Relaxed structures from a DFT study of an adatom of O on free-standing monolayer arsenene (buckled honeycomb)

They can include metastable forms and reference structures, such as a clean host or a free molecule. Learned potentials proposed many of the starting structures, and made any amorphous part.

A slab (As72O, charge -1, net moment 1 μB), relaxed in rev-vdW-DF2:
73
Lattice="21.5585 0 0 -10.7793 18.6702 0 0 0 17" pbc="T T F"
As -1.797 3.448 7.196
As -10.491 18.502 7.187
As 6.897 18.502 7.191
As 1.823 3.13 7.509
As 16.142 3.13 7.515
As 8.982 15.527 7.517
As 3.645 0.001 7.602
As 14.321 0.001 7.608
As -3.619 6.27 7.615
As 0.025 6.27 7.612
As -8.958 15.514 7.608
As 5.364 15.515 7.61
As 7.195 0.01 7.727
As 10.771 0.01 7.729
As 5.413 3.116 7.718
As 12.553 3.116 7.724
As 3.607 6.245 7.723
As 14.359 6.244 7.729
As -1.797 9.349 7.705
As 1.808 9.34 7.734
As 16.157 9.339 7.738
As -3.593 12.447 7.744
As -0.001 12.448 7.743
As 3.596 12.436 7.734
As 7.177 12.427 7.727
As 10.789 12.426 7.728
As 14.369 12.435 7.735
As -5.378 15.552 7.696
As -1.796 15.559 7.74
As 1.785 15.553 7.698
As 8.983 3.122 7.786
As 7.203 6.235 7.814
As 10.763 6.235 7.817
As 5.397 9.333 7.791
As 8.983 9.318 7.819
As 12.569 9.332 7.795
As 19.762 1.036 8.14
As 1.728 1.006 8.831
As 16.238 1.006 8.836
As -0.06 4.106 8.839
As 18.027 4.106 8.842
As 7.192 16.673 8.84
As 10.774 16.673 8.838
As 3.54 4.119 9.032
As 14.425 4.118 9.039
As -1.796 7.23 9.029
As 8.983 13.546 9.041
As -7.213 16.614 9.019
As 3.62 16.613 9.023
As 5.387 1.032 9.092
As 8.982 1.025 9.142
As 12.578 1.032 9.097
As 1.791 7.263 9.1
As 16.176 7.263 9.105
As -3.589 10.362 9.12
As -0.003 10.361 9.118
As 3.581 10.38 9.147
As -5.399 13.496 9.115
As -1.797 13.486 9.133
As 1.806 13.495 9.115
As 5.385 13.491 9.101
As 12.581 13.492 9.1
As -3.606 16.601 9.111
As 0.012 16.601 9.112
As 7.168 4.135 9.172
As 10.796 4.135 9.176
As 5.369 7.253 9.175
As 8.982 7.261 9.232
As 12.596 7.253 9.181
As 7.182 10.396 9.179
As 10.783 10.396 9.181
As 14.384 10.381 9.151
O 19.765 1.025 9.813

A slab (As162O, charge -1, net moment 1 μB), relaxed in r2SCAN+rVV10:
163
Lattice="32.0565 0 0 -16.0283 27.7618 0 0 0 17" pbc="T T F"
As -1.781 3.346 7.162
As -15.803 27.632 7.163
As 12.241 27.632 7.163
As 1.799 3.096 7.402
As 26.696 3.096 7.404
As 14.248 24.656 7.408
As 3.6 0.001 7.469
As 24.895 0.002 7.469
As 5.359 3.086 7.547
As 23.137 3.086 7.549
As -3.583 6.203 7.469
As 0.02 6.203 7.467
As 3.571 6.183 7.546
As 24.924 6.183 7.55
As -1.781 9.264 7.53
As 0.003 18.506 7.549
As -1.781 21.596 7.548
As -14.23 24.643 7.472
As 10.668 24.643 7.471
As -10.679 24.673 7.531
As 7.118 24.673 7.53
As 7.137 0.007 7.556
As 10.696 0.007 7.584
As 14.247 0.008 7.594
As 17.799 0.007 7.584
As 21.358 0.007 7.556
As 8.907 3.092 7.605
As 12.465 3.091 7.625
As 16.029 3.091 7.625
As 19.588 3.092 7.606
As 7.135 6.176 7.613
As 10.685 6.174 7.648
As 14.247 6.174 7.65
As 17.81 6.174 7.649
As 21.36 6.176 7.616
As 1.794 9.264 7.555
As 5.35 9.253 7.605
As 8.908 9.251 7.648
As 23.145 9.253 7.61
As 26.7 9.264 7.559
As -3.565 12.341 7.568
As 0.003 12.341 7.566
As 3.573 12.345 7.586
As 7.128 12.335 7.627
As 21.366 12.335 7.631
As 24.921 12.345 7.591
As -5.349 15.421 7.572
As -1.781 15.422 7.561
As 1.786 15.421 7.569
As 5.35 15.419 7.597
As 8.91 15.421 7.628
As 19.585 15.421 7.631
As 23.145 15.419 7.602
As -7.129 18.504 7.571
As -3.566 18.506 7.551
As 3.567 18.504 7.567
As 7.125 18.495 7.586
As 10.691 18.503 7.609
As 14.248 18.495 7.619
As 17.804 18.503 7.611
As 21.37 18.495 7.59
As -8.906 21.589 7.566
As -5.345 21.593 7.558
As 1.783 21.594 7.556
As 5.344 21.59 7.563
As 8.905 21.577 7.558
As 12.46 21.579 7.552
As 16.035 21.579 7.553
As 19.59 21.577 7.56
As -7.122 24.679 7.563
As -3.562 24.684 7.566
As 0 24.684 7.565
As 3.56 24.679 7.562
As 12.467 9.255 7.662
As 16.028 9.255 7.663
As 19.587 9.251 7.651
As 10.69 12.337 7.652
As 14.248 12.338 7.664
As 17.805 12.337 7.654
As 12.471 15.422 7.652
As 16.024 15.422 7.653
As 30.276 1.029 8.19
As 1.736 1.008 8.731
As 26.759 1.008 8.732
As -0.04 4.086 8.73
As 28.536 4.086 8.731
As 12.47 25.756 8.734
As 16.025 25.756 8.734
As 5.348 1.025 8.909
As 23.147 1.024 8.909
As 3.525 4.092 8.864
As 24.97 4.092 8.867
As -1.781 7.176 8.855
As 1.78 7.205 8.907
As 26.715 7.204 8.91
As -3.558 10.274 8.922
As -0.003 10.274 8.92
As -5.341 13.368 8.947
As -1.781 13.367 8.934
As 1.78 13.368 8.943
As -3.56 16.456 8.93
As -0.002 16.456 8.928
As 3.558 16.455 8.948
As -8.903 19.538 8.945
As -5.338 19.537 8.928
As -1.781 19.537 8.915
As 1.777 19.537 8.926
As 5.341 19.538 8.941
As -10.691 22.629 8.922
As -7.124 22.621 8.932
As -3.559 22.618 8.925
As -0.002 22.617 8.925
As 3.562 22.621 8.929
As 7.129 22.629 8.919
As 10.679 22.619 8.912
As 17.816 22.619 8.914
As 14.247 22.664 8.871
As -12.485 25.717 8.858
As -8.914 25.707 8.919
As -5.343 25.704 8.94
As -1.781 25.701 8.945
As 1.781 25.704 8.94
As 5.352 25.706 8.918
As 8.924 25.717 8.857
As 8.903 1.02 8.952
As 12.464 1.019 8.973
As 16.031 1.019 8.973
As 19.592 1.02 8.952
As 7.107 4.103 8.963
As 10.679 4.103 8.999
As 14.247 4.106 9.003
As 17.816 4.103 8.999
As 21.388 4.103 8.966
As 5.326 7.188 8.963
As 8.896 7.193 9.015
As 12.466 7.194 9.026
As 16.029 7.194 9.026
As 19.598 7.192 9.017
As 23.169 7.187 8.967
As 3.554 10.285 8.953
As 7.112 10.281 8.999
As 10.682 10.283 9.027
As 14.247 10.282 9.035
As 17.812 10.283 9.029
As 21.382 10.28 9.004
As 24.941 10.285 8.958
As 5.334 13.369 8.976
As 8.899 13.37 9.005
As 12.463 13.369 9.028
As 16.031 13.369 9.03
As 19.595 13.37 9.009
As 23.16 13.369 8.981
As -7.119 16.455 8.952
As 7.117 16.459 8.976
As 10.68 16.463 9.002
As 14.247 16.461 9.02
As 17.814 16.463 9.005
As 21.377 16.458 8.981
As 8.898 19.542 8.955
As 19.596 19.542 8.958
As 12.466 19.556 8.969
As 16.028 19.556 8.97
O 30.275 1.028 9.838

A slab (As72O, charge -2), relaxed in rev-vdW-DF2:
73
Lattice="21.5585 0 0 -10.7793 18.6702 0 0 0 17" pbc="T T F"
As -1.797 9.34 6.969
As 1.821 9.325 7.02
As 16.145 9.324 7.028
As -3.614 12.484 7.017
As 0.019 12.484 7.013
As -8.978 15.577 7.017
As 5.384 15.578 7.003
As 0.013 6.187 7.06
As 17.951 6.185 7.066
As 5.398 9.328 7.117
As 12.569 9.327 7.123
As 3.643 12.467 7.051
As 7.21 12.48 7.132
As 10.756 12.481 7.136
As 14.321 12.465 7.062
As -5.417 15.623 7.144
As 1.825 15.625 7.138
As 19.761 3.058 7.215
As 3.61 6.194 7.158
As 7.194 6.201 7.239
As 10.772 6.199 7.243
As 14.356 6.193 7.167
As 8.983 9.329 7.172
As -1.797 15.611 7.157
As 3.558 0.014 7.273
As 7.186 0.005 7.282
As 10.781 0.006 7.285
As 14.41 0.017 7.282
As 1.791 3.064 7.258
As 5.395 3.091 7.292
As 8.984 3.105 7.314
As 12.572 3.09 7.301
As 16.175 3.061 7.271
As 8.977 15.625 7.383
As 7.24 18.605 7.489
As 10.726 18.611 7.47
As -1.796 7.285 8.386
As 1.772 7.282 8.449
As -3.589 10.38 8.365
As -0.002 10.38 8.36
As 3.568 10.377 8.446
As -5.414 13.484 8.432
As -1.796 13.463 8.427
As 1.822 13.485 8.424
As 5.394 13.576 8.435
As 12.57 13.571 8.446
As -0.024 4.188 8.548
As 16.194 7.282 8.457
As 7.166 10.399 8.513
As 10.798 10.399 8.516
As 14.398 10.375 8.455
As -7.284 16.531 8.523
As 3.694 16.526 8.518
As 3.574 4.168 8.616
As 14.392 4.168 8.627
As 17.992 4.187 8.556
As 5.371 7.287 8.552
As 8.982 7.286 8.605
As 12.593 7.287 8.559
As 8.982 13.451 8.59
As -3.594 16.557 8.595
As 0.002 16.555 8.593
As 1.802 1.038 8.721
As 5.373 1.007 8.673
As 8.982 1.021 8.688
As 12.591 1.005 8.681
As 16.163 1.037 8.736
As 7.178 4.158 8.676
As 10.787 4.158 8.681
As 19.767 1.124 8.819
As 10.542 16.66 9.047
As 7.457 16.666 9.081
O 8.997 17.242 10.031

A slab (As162O, charge -2), relaxed in r2SCAN+rVV10:
163
Lattice="32.0565 0 0 -16.0283 27.7618 0 0 0 17" pbc="T T F"
As -3.569 12.327 7.019
As 0.008 12.327 7.02
As -5.356 15.424 7.009
As -1.781 15.424 6.985
As 1.794 15.424 7.009
As -7.145 18.525 7.046
As -3.569 18.521 7.008
As 0.007 18.521 7.007
As 3.583 18.524 7.043
As -1.781 9.233 7.068
As 1.796 9.231 7.109
As 26.699 9.231 7.108
As 3.579 12.322 7.078
As 24.916 12.321 7.077
As 5.36 15.413 7.075
As 23.134 15.412 7.075
As 7.148 18.512 7.11
As 21.347 18.512 7.115
As -8.942 21.627 7.121
As -5.36 21.617 7.085
As -1.782 21.614 7.067
As 1.797 21.616 7.081
As 5.379 21.625 7.114
As -14.207 24.681 7.097
As 10.65 24.683 7.092
As 0.014 6.141 7.166
As 3.57 6.138 7.23
As 24.925 6.137 7.229
As 28.481 6.14 7.166
As 5.358 9.232 7.191
As 23.137 9.232 7.19
As 7.141 12.325 7.168
As 10.696 12.331 7.241
As 17.799 12.331 7.24
As 21.353 12.326 7.168
As 8.922 15.422 7.166
As 12.474 15.427 7.219
As 16.021 15.427 7.219
As 19.573 15.423 7.168
As 10.69 18.521 7.183
As 14.248 18.531 7.218
As 17.806 18.522 7.185
As 8.957 21.613 7.162
As 12.486 21.632 7.217
As 16.011 21.634 7.22
As 19.539 21.612 7.171
As -10.713 24.734 7.234
As -7.133 24.709 7.206
As -3.562 24.706 7.175
As 0 24.706 7.173
As 3.571 24.71 7.2
As 7.151 24.734 7.222
As 3.524 0.004 7.326
As 10.678 0.015 7.297
As 14.247 0.019 7.288
As 17.816 0.015 7.294
As 21.38 -0.002 7.308
As 24.972 0.006 7.321
As 1.77 3.034 7.311
As 26.726 3.033 7.312
As 5.34 3.058 7.325
As 8.904 3.082 7.34
As 19.591 3.082 7.338
As 23.156 3.059 7.324
As 30.276 3.056 7.261
As 7.13 6.148 7.295
As 21.365 6.148 7.294
As 10.691 6.161 7.341
As 17.804 6.16 7.34
As 8.916 9.238 7.268
As 12.471 9.243 7.314
As 16.024 9.243 7.313
As 19.579 9.238 7.267
As 14.247 12.331 7.268
As -8.914 27.758 7.314
As 12.466 3.089 7.351
As 16.029 3.089 7.35
As 14.247 6.164 7.357
As 14.247 24.727 7.435
As 12.515 27.697 7.509
As 15.981 27.697 7.508
As -3.555 10.294 8.422
As -0.007 10.294 8.424
As -5.334 13.377 8.393
As -1.781 13.374 8.365
As 1.772 13.377 8.394
As -7.117 16.457 8.401
As -3.559 16.452 8.358
As -0.003 16.452 8.358
As 3.555 16.458 8.4
As -5.342 19.528 8.404
As -1.781 19.525 8.386
As 1.78 19.528 8.402
As 5.344 19.542 8.446
As -1.781 7.211 8.486
As 1.767 7.215 8.533
As 26.728 7.214 8.532
As 3.544 10.296 8.49
As 24.951 10.295 8.488
As 5.323 13.377 8.47
As 23.172 13.376 8.47
As 7.103 16.457 8.479
As 21.393 16.455 8.481
As -8.906 19.542 8.451
As 8.884 19.533 8.526
As 19.611 19.531 8.533
As -10.716 22.627 8.525
As -7.133 22.603 8.497
As -3.563 22.601 8.468
As 0.002 22.601 8.466
As 3.572 22.603 8.49
As 7.154 22.627 8.514
As 10.696 22.712 8.522
As 17.799 22.712 8.529
As -0.02 4.137 8.607
As 28.515 4.137 8.607
As 5.323 7.206 8.606
As 23.172 7.205 8.604
As 7.106 10.295 8.576
As 10.675 10.296 8.644
As 17.82 10.296 8.643
As 21.389 10.295 8.575
As 8.89 13.382 8.558
As 12.462 13.385 8.611
As 16.033 13.385 8.611
As 19.605 13.382 8.559
As 10.677 16.47 8.556
As 14.248 16.473 8.587
As 17.818 16.47 8.558
As 12.45 19.563 8.568
As 16.045 19.564 8.57
As -12.555 25.653 8.592
As -8.887 25.675 8.636
As -5.334 25.674 8.594
As -1.78 25.674 8.58
As 1.774 25.673 8.591
As 5.328 25.675 8.627
As 8.992 25.652 8.583
As 5.325 0.998 8.694
As 8.895 1.012 8.69
As 12.464 1.009 8.684
As 16.031 1.008 8.683
As 19.6 1.011 8.686
As 23.169 0.998 8.69
As 3.543 4.116 8.652
As 7.11 4.109 8.693
As 10.678 4.109 8.718
As 14.248 4.107 8.727
As 17.817 4.109 8.717
As 21.385 4.109 8.691
As 24.953 4.116 8.652
As 8.89 7.205 8.672
As 12.461 7.205 8.711
As 16.034 7.205 8.71
As 19.605 7.205 8.671
As 14.248 10.297 8.67
As 14.247 22.59 8.652
As 1.785 1.024 8.752
As 26.709 1.023 8.751
As 30.276 1.123 8.813
As 12.724 25.776 9.088
As 15.775 25.776 9.086
O 14.25 26.351 10.015
